Relaxed structures from a DFT study of F on C's site in SiC (P63mc); 4H polytype

They can include metastable forms, forms that only their symmetry keeps from distorting, and reference structures, such as a clean host or a free molecule. Many lattices were held, and may come from another functional. Learned potentials proposed many of the starting structures, and made any amorphous part.

A supercell with the defect (47 C, 1 F and 48 Si atoms, charge -1), relaxed in r2SCAN:
96
Lattice="9.2337 5.3311 0 -9.2337 5.3311 0 0 5.3311 10.0772" pbc="T T T"
Si -4.594 2.661 0.008
Si 1.52 2.661 0.007
Si -1.538 2.957 0.016
Si -6.212 5.324 0.003
Si 3.133 5.324 0.004
Si 0.044 5.381 0
Si -1.537 7.96 0.001
Si 6.289 5.185 0.076
Si -0.13 10.518 0.078
C -1.538 2.659 1.844
C 1.537 2.665 1.892
C -6.162 5.331 1.892
C -3.085 5.342 1.884
C 0.008 5.342 1.885
C 3.086 5.33 1.892
C 6.154 5.311 1.942
C -4.629 8.001 1.882
C -1.537 7.995 1.893
C 1.553 7.999 1.882
C 4.622 7.997 1.892
C 0.008 10.639 1.943
Si 0.005 1.767 2.515
Si -4.618 4.445 2.527
Si 1.543 4.445 2.528
Si 4.61 4.437 2.542
Si -1.538 4.452 2.512
Si -6.157 7.107 2.527
Si -3.09 7.119 2.519
Si 0.015 7.118 2.522
Si 3.083 7.107 2.527
Si 6.154 7.1 2.515
Si 1.551 9.766 2.544
Si -1.536 9.766 2.567
C -1.537 4.405 4.373
C 1.532 4.446 4.407
C -6.158 7.106 4.42
C -3.111 7.127 4.381
C 0.037 7.127 4.386
C 3.084 7.107 4.419
C 6.16 7.104 4.407
C -4.627 9.771 4.434
C -1.536 9.765 4.431
C 1.554 9.77 4.436
C 4.628 9.776 4.406
C 0 12.435 4.406
Si 3.062 5.332 5.047
Si -3.022 5.363 5.041
Si -0.051 5.361 5.041
Si -1.538 7.945 5.036
Si -7.699 8.005 5.033
Si -4.621 7.994 5.043
Si 1.546 7.994 5.043
Si 4.624 8.005 5.032
Si 7.696 7.992 5.027
Si -3.076 10.658 5.04
Si 0.003 10.658 5.04
Si 3.098 10.663 5.048
C 0.049 5.29 6.937
Si -1.54 6.233 6.872
C -4.607 7.992 6.94
C 1.532 7.993 6.94
C 4.612 7.994 6.92
C -1.536 8.085 6.913
C 6.108 10.618 6.936
C -6.167 10.665 6.939
C -3.087 10.682 6.927
C 0.012 10.682 6.927
C 3.091 10.666 6.94
C -1.538 13.33 6.92
C 1.546 13.326 6.921
Si -4.634 11.558 7.548
Si 1.557 11.558 7.549
Si 1.512 6.21 7.581
Si -6.155 8.886 7.557
Si -3.076 8.915 7.553
Si 0.001 8.915 7.553
Si 3.079 8.888 7.558
Si 6.148 8.872 7.561
Si 4.642 11.54 7.582
Si -1.539 11.553 7.552
Si 0.007 14.207 7.56
F -1.546 6.921 9.211
C -4.673 11.563 9.45
C 1.594 11.558 9.45
C 0.013 14.136 9.448
C 1.422 6.201 9.477
C 6.146 8.802 9.45
C -6.146 8.88 9.452
C 3.07 8.881 9.452
C -3.116 8.968 9.455
C 0.038 8.966 9.456
C -1.538 11.538 9.452
C 4.734 11.531 9.481
Si 4.59 7.989 10.075
Si -3.12 10.714 10.076
Si 1.567 13.319 10.075

A supercell with the defect (47 C, 1 F and 48 Si atoms, charge -1), relaxed in HSE06:
96
Lattice="9.2337 5.3311 0 -9.2337 5.3311 0 0 5.3311 10.0772" pbc="T T T"
Si -4.595 2.66 0.007
Si 1.52 2.66 0.006
Si -1.539 2.961 0.017
Si -6.216 5.325 0.002
Si 3.136 5.324 0.003
Si 0.045 5.382 -0.001
Si -1.536 7.96 0
Si 6.296 5.185 0.076
Si -0.137 10.516 0.077
C -1.538 2.661 1.846
C 1.537 2.665 1.892
C -6.162 5.331 1.892
C -3.085 5.342 1.884
C 0.008 5.342 1.885
C 3.086 5.33 1.892
C 6.154 5.311 1.942
C -4.629 8.001 1.882
C -1.537 7.995 1.893
C 1.553 7.999 1.882
C 4.622 7.997 1.892
C 0.008 10.64 1.943
Si 0.005 1.768 2.515
Si -4.619 4.445 2.526
Si 1.544 4.445 2.526
Si 4.61 4.437 2.542
Si -1.538 4.453 2.513
Si -6.157 7.107 2.527
Si -3.09 7.119 2.52
Si 0.015 7.118 2.522
Si 3.083 7.107 2.527
Si 6.155 7.101 2.515
Si 1.551 9.765 2.544
Si -1.536 9.766 2.565
C -1.537 4.406 4.375
C 1.533 4.445 4.406
C -6.158 7.105 4.42
C -3.11 7.127 4.383
C 0.037 7.126 4.388
C 3.084 7.106 4.419
C 6.16 7.104 4.407
C -4.627 9.771 4.435
C -1.536 9.766 4.431
C 1.555 9.77 4.437
C 4.628 9.775 4.405
C 0 12.435 4.406
Si 3.062 5.332 5.047
Si -3.025 5.361 5.04
Si -0.048 5.359 5.039
Si -1.538 7.948 5.035
Si -7.699 8.005 5.032
Si -4.621 7.994 5.044
Si 1.546 7.994 5.044
Si 4.624 8.005 5.031
Si 7.696 7.992 5.027
Si -3.076 10.658 5.039
Si 0.003 10.658 5.039
Si 3.098 10.662 5.048
C 0.05 5.289 6.934
Si -1.54 6.233 6.874
C -4.607 7.992 6.942
C 1.533 7.993 6.941
C 4.612 7.993 6.92
C -1.536 8.086 6.913
C 6.107 10.617 6.934
C -6.168 10.664 6.94
C -3.088 10.683 6.927
C 0.012 10.683 6.927
C 3.091 10.665 6.94
C -1.538 13.329 6.92
C 1.546 13.326 6.921
Si -4.634 11.558 7.549
Si 1.557 11.558 7.549
Si 1.512 6.209 7.581
Si -6.155 8.886 7.557
Si -3.076 8.915 7.552
Si 0.001 8.916 7.553
Si 3.079 8.887 7.558
Si 6.148 8.872 7.56
Si 4.643 11.539 7.582
Si -1.539 11.553 7.552
Si 0.007 14.206 7.559
F -1.548 6.923 9.219
C 6.147 8.802 9.45
C -4.675 11.563 9.45
C 1.596 11.558 9.45
C 0.013 14.135 9.448
C 1.417 6.199 9.478
C -6.147 8.88 9.452
C 3.07 8.88 9.452
C -3.117 8.969 9.455
C 0.039 8.967 9.456
C -1.538 11.537 9.452
C 4.739 11.529 9.482
Si 4.59 7.989 10.075
Si -3.121 10.715 10.076
Si 1.567 13.319 10.074

A supercell with the defect (47 C, 1 F and 48 Si atoms, charge -1), relaxed in PBEsol:
96
Lattice="9.2337 5.3311 0 -9.2337 5.3311 0 0 5.3311 10.0772" pbc="T T T"
Si -4.599 2.661 0.006
Si 1.523 2.661 0.005
Si -1.54 2.963 0.021
Si -6.215 5.326 0
Si 3.133 5.326 0.002
Si 0.043 5.382 0
Si -1.537 7.965 0.001
Si 6.277 5.194 0.071
Si -0.119 10.527 0.073
C -1.538 2.66 1.85
C 1.538 2.664 1.892
C -6.161 5.332 1.89
C -3.085 5.341 1.885
C 0.008 5.341 1.887
C 3.086 5.331 1.89
C 6.153 5.316 1.939
C -4.627 8.002 1.883
C -1.537 7.996 1.895
C 1.55 7.999 1.882
C 4.62 7.997 1.891
C 0.01 10.643 1.94
Si 0.006 1.769 2.516
Si -4.62 4.444 2.524
Si 1.545 4.443 2.523
Si 4.611 4.438 2.54
Si -1.538 4.454 2.514
Si -6.155 7.107 2.528
Si -3.088 7.118 2.522
Si 0.013 7.117 2.525
Si 3.081 7.107 2.526
Si 6.154 7.102 2.517
Si 1.551 9.766 2.543
Si -1.535 9.77 2.559
C -1.536 4.412 4.383
C 1.538 4.441 4.404
C -6.155 7.103 4.42
C -3.103 7.121 4.39
C 0.031 7.121 4.395
C 3.083 7.104 4.417
C 6.161 7.105 4.407
C -4.624 9.768 4.434
C -1.534 9.768 4.429
C 1.554 9.766 4.436
C 4.625 9.77 4.404
C 0.001 12.436 4.406
Si -0.03 5.349 5.035
Si 3.066 5.331 5.048
Si -3.041 5.352 5.036
Si -7.697 8 5.033
Si -4.619 7.991 5.047
Si -1.538 7.96 5.031
Si 1.546 7.991 5.046
Si 4.622 7.999 5.032
Si 7.697 7.992 5.03
Si -3.077 10.659 5.04
Si 0.006 10.659 5.04
Si 3.095 10.662 5.05
C 0.048 5.291 6.929
Si -1.54 6.233 6.915
C -4.608 7.992 6.942
C 1.534 7.993 6.941
C 4.611 7.993 6.919
C -1.535 8.082 6.91
C 6.108 10.619 6.929
C -6.167 10.664 6.938
C -3.087 10.682 6.926
C 0.011 10.682 6.927
C 3.091 10.665 6.939
C -1.539 13.329 6.921
C 1.546 13.327 6.92
Si -4.634 11.558 7.546
Si 1.555 11.557 7.547
Si 1.516 6.21 7.578
Si -6.157 8.887 7.557
Si -3.077 8.917 7.553
Si 0.002 8.917 7.555
Si 3.08 8.889 7.558
Si 6.146 8.871 7.56
Si 4.637 11.54 7.58
Si -1.539 11.551 7.553
Si 0.007 14.207 7.558
F -1.554 6.895 9.216
C 6.146 8.807 9.448
C -4.675 11.565 9.448
C 1.593 11.559 9.448
C 0.012 14.142 9.445
C 1.423 6.202 9.474
C -6.148 8.882 9.451
C 3.069 8.883 9.451
C -3.12 8.966 9.452
C 0.04 8.962 9.454
C -1.539 11.539 9.452
C 4.732 11.532 9.48
Si 4.591 7.992 10.075
Si -3.121 10.716 10.076
Si 1.565 13.322 10.074

A supercell with the defect (47 C, 1 F and 48 Si atoms, charge -1), relaxed in RPBE:
96
Lattice="9.2337 5.3311 0 -9.2337 5.3311 0 0 5.3311 10.0772" pbc="T T T"
Si -4.597 2.659 0.007
Si 1.522 2.659 0.006
Si -1.539 2.964 0.02
Si -6.218 5.325 0.001
Si 3.138 5.325 0.002
Si 0.045 5.382 -0.001
Si -1.537 7.963 0.001
Si 6.294 5.189 0.074
Si -0.135 10.521 0.075
C -1.538 2.659 1.848
C 1.538 2.665 1.892
C -6.161 5.332 1.891
C -3.085 5.342 1.884
C 0.008 5.342 1.886
C 3.086 5.331 1.891
C 6.154 5.315 1.941
C -4.628 8.002 1.882
C -1.537 7.996 1.894
C 1.552 8 1.882
C 4.621 7.997 1.892
C 0.01 10.643 1.942
Si 0.006 1.769 2.516
Si -4.62 4.445 2.525
Si 1.545 4.444 2.525
Si 4.611 4.438 2.541
Si -1.538 4.453 2.512
Si -6.156 7.107 2.528
Si -3.089 7.119 2.52
Si 0.014 7.118 2.523
Si 3.082 7.107 2.527
Si 6.154 7.102 2.517
Si 1.551 9.766 2.544
Si -1.535 9.769 2.562
C -1.537 4.409 4.378
C 1.534 4.444 4.406
C -6.157 7.105 4.42
C -3.108 7.124 4.386
C 0.035 7.124 4.391
C 3.084 7.105 4.418
C 6.161 7.105 4.407
C -4.626 9.77 4.434
C -1.535 9.767 4.43
C 1.555 9.768 4.436
C 4.627 9.773 4.405
C 0 12.436 4.406
Si 3.064 5.332 5.048
Si -3.034 5.357 5.038
Si -0.039 5.354 5.037
Si -7.698 8.002 5.032
Si -4.621 7.993 5.046
Si -1.538 7.954 5.032
Si 1.546 7.993 5.045
Si 4.623 8.002 5.031
Si 7.697 7.991 5.028
Si -3.077 10.659 5.04
Si 0.005 10.659 5.04
Si 3.097 10.663 5.05
C 0.048 5.29 6.935
Si -1.54 6.234 6.89
C -4.607 7.992 6.942
C 1.533 7.993 6.942
C 4.611 7.994 6.919
C -1.535 8.086 6.912
C 6.108 10.618 6.934
C -6.168 10.664 6.94
C -3.088 10.683 6.926
C 0.012 10.683 6.927
C 3.092 10.666 6.94
C -1.539 13.329 6.92
C 1.546 13.327 6.92
Si -4.634 11.558 7.547
Si 1.557 11.558 7.548
Si 1.514 6.21 7.581
Si -6.156 8.887 7.557
Si -3.077 8.918 7.552
Si 0.003 8.918 7.553
Si 3.08 8.889 7.559
Si 6.147 8.871 7.561
Si 4.64 11.54 7.583
Si -1.539 11.552 7.552
Si 0.007 14.206 7.559
F -1.551 6.893 9.213
C 6.146 8.804 9.448
C -4.677 11.564 9.449
C 1.596 11.558 9.449
C 0.013 14.138 9.445
C 1.416 6.199 9.477
C -6.147 8.881 9.452
C 3.069 8.881 9.452
C -3.12 8.966 9.452
C 0.041 8.963 9.453
C -1.539 11.537 9.452
C 4.739 11.529 9.482
Si 4.59 7.99 10.075
Si -3.122 10.715 10.075
Si 1.567 13.32 10.074
